Relaxed surfaces of HfAgPt6 (R-3m)

Miller indices refer to the conventional cell with roughly a = 5.6 Å, c = 27.7 Å. A slab's termination, or an adsorbate's site, needn't be the most stable one. Unless it was free, the lattice is the bulk crystal's, which may come from another functional.

A (0001) slab (2 Ag, 2 Hf and 12 Pt atoms), relaxed in r2SCAN:
16
Lattice="5.6429 0 0 -2.8214 4.8869 0 0 0 21.9357" pbc="T T F"
Ag 0 0 7.289
Pt -1.401 2.449 7.596
Pt 1.401 2.449 7.596
Pt 0 4.875 7.596
Hf 0 3.258 9.793
Pt 1.405 0.811 9.853
Pt 4.238 0.811 9.853
Pt 2.821 3.265 9.853
Pt 0 1.622 12.082
Hf 2.821 1.629 12.142
Pt -1.417 4.076 12.082
Pt 1.417 4.076 12.082
Pt 2.821 0.012 14.339
Pt 1.421 2.438 14.339
Pt 4.222 2.438 14.339
Ag 0 0 14.647

A (0001) slab with H added as an adsorbate (6 Ag, 1 H, 6 Hf and 36 Pt atoms), relaxed in r2SCAN with the first 24 atoms held:
49
Lattice="0 9.7737 0 -8.4643 4.8869 0 0 0 21.9357" pbc="T T F"
Ag 0 0 6.039
Ag -2.821 4.887 6.039
Ag -5.643 9.774 6.039
Pt -4.242 2.449 6.346
Pt -1.401 2.449 6.346
Pt -5.643 4.875 6.346
Pt 0 4.875 6.346
Pt -7.064 7.336 6.346
Pt -4.222 7.336 6.346
Pt -1.421 7.336 6.346
Pt -2.821 9.762 6.346
Pt -7.044 12.223 6.346
Hf -5.643 3.258 8.543
Hf 0 3.258 8.543
Hf -2.821 8.145 8.543
Pt -1.405 0.811 8.603
Pt -2.821 3.265 8.603
Pt -7.059 5.698 8.603
Pt -4.226 5.698 8.603
Pt -1.417 5.698 8.603
Pt -5.643 8.151 8.603
Pt 0 8.151 8.603
Pt -7.048 10.585 8.603
Pt -4.238 10.585 8.603
Pt -7.049 4.078 10.833
Pt -4.232 4.086 10.843
Pt -1.418 4.075 10.835
Pt -8.457 6.516 10.833
Pt -2.817 6.512 10.831
Pt -7.041 8.952 10.843
Pt -4.233 8.964 10.831
Pt -1.395 8.968 10.833
Pt -5.644 11.394 10.835
Hf -2.822 1.633 10.888
Hf -5.64 6.517 10.915
Hf -8.461 11.4 10.888
Pt -1.437 2.442 13.085
Pt -4.224 2.454 13.082
Pt -5.628 4.903 13.138
Pt -7.031 7.334 13.138
Pt -4.201 7.347 13.09
Pt -1.39 7.318 13.086
Pt -8.45 9.774 13.082
Pt -2.821 9.797 13.086
Pt -7.067 12.194 13.085
Ag -2.808 4.893 13.406
Ag -5.63 9.781 13.406
Ag -0.021 9.761 13.4
H -6.432 6.06 14.199

A (0001) slab with H added as an adsorbate (6 Ag, 1 H, 6 Hf and 36 Pt atoms), relaxed in r2SCAN with the first 24 atoms held:
49
Lattice="0 9.7737 0 -8.4643 4.8869 0 0 0 21.9357" pbc="T T F"
Ag 0 0 6.039
Ag -2.821 4.887 6.039
Ag -5.643 9.774 6.039
Pt -4.242 2.449 6.346
Pt -1.401 2.449 6.346
Pt -5.643 4.875 6.346
Pt 0 4.875 6.346
Pt -7.064 7.336 6.346
Pt -4.222 7.336 6.346
Pt -1.421 7.336 6.346
Pt -2.821 9.762 6.346
Pt -7.044 12.223 6.346
Hf -5.643 3.258 8.543
Hf 0 3.258 8.543
Hf -2.821 8.145 8.543
Pt -1.405 0.811 8.603
Pt -2.821 3.265 8.603
Pt -7.059 5.698 8.603
Pt -4.226 5.698 8.603
Pt -1.417 5.698 8.603
Pt -5.643 8.151 8.603
Pt 0 8.151 8.603
Pt -7.048 10.585 8.603
Pt -4.238 10.585 8.603
Pt -0.005 1.626 10.836
Pt -7.064 4.078 10.834
Pt -4.227 4.07 10.836
Pt -1.416 4.07 10.836
Pt -2.821 6.504 10.834
Pt -7.044 8.965 10.834
Pt -4.232 8.965 10.836
Pt -1.411 8.965 10.836
Pt -5.638 11.4 10.836
Hf -2.821 1.629 10.91
Hf -5.643 6.516 10.889
Hf 0 6.516 10.889
Pt -4.234 2.445 13.129
Pt -1.409 2.445 13.129
Pt -5.642 4.901 13.084
Pt -0.001 4.901 13.084
Pt -7.042 7.323 13.084
Pt -4.245 7.324 13.084
Pt -1.398 7.324 13.084
Pt -2.821 9.771 13.129
Pt -7.066 12.21 13.084
Ag -8.455 4.882 13.401
Ag -2.821 4.897 13.401
Ag -5.652 9.768 13.401
H -2.821 1.629 14.047

A (0001) slab with H added as an adsorbate (6 Ag, 1 H, 6 Hf and 36 Pt atoms), relaxed in r2SCAN with the first 24 atoms held:
49
Lattice="0 9.7737 0 -8.4643 4.8869 0 0 0 21.9357" pbc="T T F"
Ag 0 0 6.039
Ag -2.821 4.887 6.039
Ag -5.643 9.774 6.039
Pt -4.242 2.449 6.346
Pt -1.401 2.449 6.346
Pt -5.643 4.875 6.346
Pt 0 4.875 6.346
Pt -7.064 7.336 6.346
Pt -4.222 7.336 6.346
Pt -1.421 7.336 6.346
Pt -2.821 9.762 6.346
Pt -7.044 12.223 6.346
Hf -5.643 3.258 8.543
Hf 0 3.258 8.543
Hf -2.821 8.145 8.543
Pt -1.405 0.811 8.603
Pt -2.821 3.265 8.603
Pt -7.059 5.698 8.603
Pt -4.226 5.698 8.603
Pt -1.417 5.698 8.603
Pt -5.643 8.151 8.603
Pt 0 8.151 8.603
Pt -7.048 10.585 8.603
Pt -4.238 10.585 8.603
Pt -4.222 4.069 10.835
Pt -1.407 4.07 10.84
Pt -8.435 6.513 10.845
Pt -2.814 6.509 10.835
Pt -7.036 8.935 10.845
Pt -4.231 8.96 10.834
Pt -1.395 8.972 10.835
Pt -5.646 11.383 10.835
Pt -7.054 13.845 10.834
Hf -2.814 1.628 10.888
Hf -5.627 6.506 10.902
Hf -8.459 11.397 10.888
Pt -1.428 2.427 13.089
Pt -5.626 4.889 13.087
Pt -4.226 7.314 13.087
Pt -1.393 7.327 13.084
Pt -8.459 9.797 13.089
Pt -2.812 9.785 13.088
Pt -7.058 12.204 13.088
Pt -4.22 12.203 13.084
Pt -7.05 7.328 13.155
Ag -8.456 4.882 13.412
Ag -2.811 4.881 13.397
Ag -5.635 9.769 13.412
H -6.563 7.047 14.624

A (0001) slab with OH added as an adsorbate (6 Ag, 1 H, 6 Hf, 1 O and 36 Pt atoms), relaxed in r2SCAN with the first 24 atoms held:
50
Lattice="0 9.7737 0 -8.4643 4.8869 0 0 0 21.9357" pbc="T T F"
Ag 0 0 6.039
Ag -2.821 4.887 6.039
Ag -5.643 9.774 6.039
Pt -4.242 2.449 6.346
Pt -1.401 2.449 6.346
Pt -5.643 4.875 6.346
Pt 0 4.875 6.346
Pt -7.064 7.336 6.346
Pt -4.222 7.336 6.346
Pt -1.421 7.336 6.346
Pt -2.821 9.762 6.346
Pt -7.044 12.223 6.346
Hf -5.643 3.258 8.543
Hf 0 3.258 8.543
Hf -2.821 8.145 8.543
Pt -1.405 0.811 8.603
Pt -2.821 3.265 8.603
Pt -7.059 5.698 8.603
Pt -4.226 5.698 8.603
Pt -1.417 5.698 8.603
Pt -5.643 8.151 8.603
Pt 0 8.151 8.603
Pt -7.048 10.585 8.603
Pt -4.238 10.585 8.603
Pt -0.006 1.626 10.838
Pt -7.064 4.078 10.825
Pt -4.232 4.089 10.826
Pt -2.822 6.514 10.835
Pt -7.052 8.96 10.835
Pt -1.411 8.966 10.838
Pt -5.658 11.394 10.826
Hf -2.833 1.635 10.871
Pt -1.436 4.048 10.875
Hf -5.648 6.524 10.885
Hf -0.01 6.516 10.885
Pt -4.224 8.993 10.875
Pt -4.298 2.481 13.058
Pt -1.483 2.492 13.099
Pt -5.639 4.915 13.087
Pt -0.016 4.914 13.081
Pt -7.041 7.334 13.081
Pt -4.264 7.33 13.081
Pt -1.408 7.317 13.082
Pt -2.9 9.811 13.099
Pt -7.076 12.198 13.087
Ag -8.412 4.856 13.351
Ag -2.849 4.922 13.431
Ag -5.687 9.779 13.431
O -1.854 1.07 14.719
H -2.523 1.456 15.297

A (0001) slab with OH added as an adsorbate (6 Ag, 1 H, 6 Hf, 1 O and 36 Pt atoms), relaxed in r2SCAN with the first 24 atoms held:
50
Lattice="0 9.7737 0 -8.4643 4.8869 0 0 0 21.9357" pbc="T T F"
Ag 0 0 6.039
Ag -2.821 4.887 6.039
Ag -5.643 9.774 6.039
Pt -4.242 2.449 6.346
Pt -1.401 2.449 6.346
Pt -5.643 4.875 6.346
Pt 0 4.875 6.346
Pt -7.064 7.336 6.346
Pt -4.222 7.336 6.346
Pt -1.421 7.336 6.346
Pt -2.821 9.762 6.346
Pt -7.044 12.223 6.346
Hf -5.643 3.258 8.543
Hf 0 3.258 8.543
Hf -2.821 8.145 8.543
Pt -1.405 0.811 8.603
Pt -2.821 3.265 8.603
Pt -7.059 5.698 8.603
Pt -4.226 5.698 8.603
Pt -1.417 5.698 8.603
Pt -5.643 8.151 8.603
Pt 0 8.151 8.603
Pt -7.048 10.585 8.603
Pt -4.238 10.585 8.603
Pt -4.221 4.072 10.827
Pt -1.407 4.075 10.837
Pt -8.453 6.518 10.837
Pt -2.812 6.511 10.83
Pt -4.233 8.964 10.835
Pt -1.397 8.976 10.838
Pt -5.645 11.387 10.831
Pt -7.064 13.85 10.834
Hf -2.818 1.629 10.883
Hf -5.637 6.514 10.897
Pt -7.026 8.925 10.875
Hf -8.461 11.402 10.881
Pt -1.459 2.444 13.074
Pt -5.597 4.886 13.06
Pt -0.001 4.938 13.082
Pt -4.216 7.325 13.08
Pt -1.394 7.338 13.085
Pt -7.077 7.38 13.113
Pt -2.819 9.789 13.091
Pt -7.054 12.213 13.081
Pt -4.227 12.208 13.084
Ag -2.807 4.897 13.409
Ag -5.624 9.788 13.414
Ag -8.462 14.643 13.46
O -7.289 6.629 14.982
H -6.414 6.48 15.363

A (0001) slab with OH added as an adsorbate (6 Ag, 1 H, 6 Hf, 1 O and 36 Pt atoms), relaxed in r2SCAN with the first 24 atoms held:
50
Lattice="0 9.7737 0 -8.4643 4.8869 0 0 0 21.9357" pbc="T T F"
Ag 0 0 6.039
Ag -2.821 4.887 6.039
Ag -5.643 9.774 6.039
Pt -4.242 2.449 6.346
Pt -1.401 2.449 6.346
Pt -5.643 4.875 6.346
Pt 0 4.875 6.346
Pt -7.064 7.336 6.346
Pt -4.222 7.336 6.346
Pt -1.421 7.336 6.346
Pt -2.821 9.762 6.346
Pt -7.044 12.223 6.346
Hf -5.643 3.258 8.543
Hf 0 3.258 8.543
Hf -2.821 8.145 8.543
Pt -1.405 0.811 8.603
Pt -2.821 3.265 8.603
Pt -7.059 5.698 8.603
Pt -4.226 5.698 8.603
Pt -1.417 5.698 8.603
Pt -5.643 8.151 8.603
Pt 0 8.151 8.603
Pt -7.048 10.585 8.603
Pt -4.238 10.585 8.603
Pt -4.222 4.069 10.829
Pt -1.409 4.071 10.839
Pt -2.813 6.509 10.829
Pt -4.237 8.966 10.832
Pt -1.401 8.973 10.832
Pt -5.65 11.388 10.832
Pt -7.062 13.847 10.832
Hf -2.819 1.629 10.883
Pt -8.433 6.518 10.857
Hf -5.634 6.511 10.901
Pt -7.04 8.931 10.857
Hf -8.463 11.4 10.883
Pt -1.466 2.431 13.083
Pt -5.622 4.887 13.073
Pt -0.017 4.941 13.083
Pt -4.221 7.312 13.073
Pt -1.402 7.337 13.086
Pt -7.105 7.36 13.129
Pt -2.825 9.783 13.088
Pt -7.063 12.215 13.088
Pt -4.233 12.206 13.086
Ag -2.822 4.887 13.404
Ag -5.636 9.782 13.4
Ag -0.004 9.764 13.4
O -6.981 7.288 15.109
H -6.175 6.823 15.369
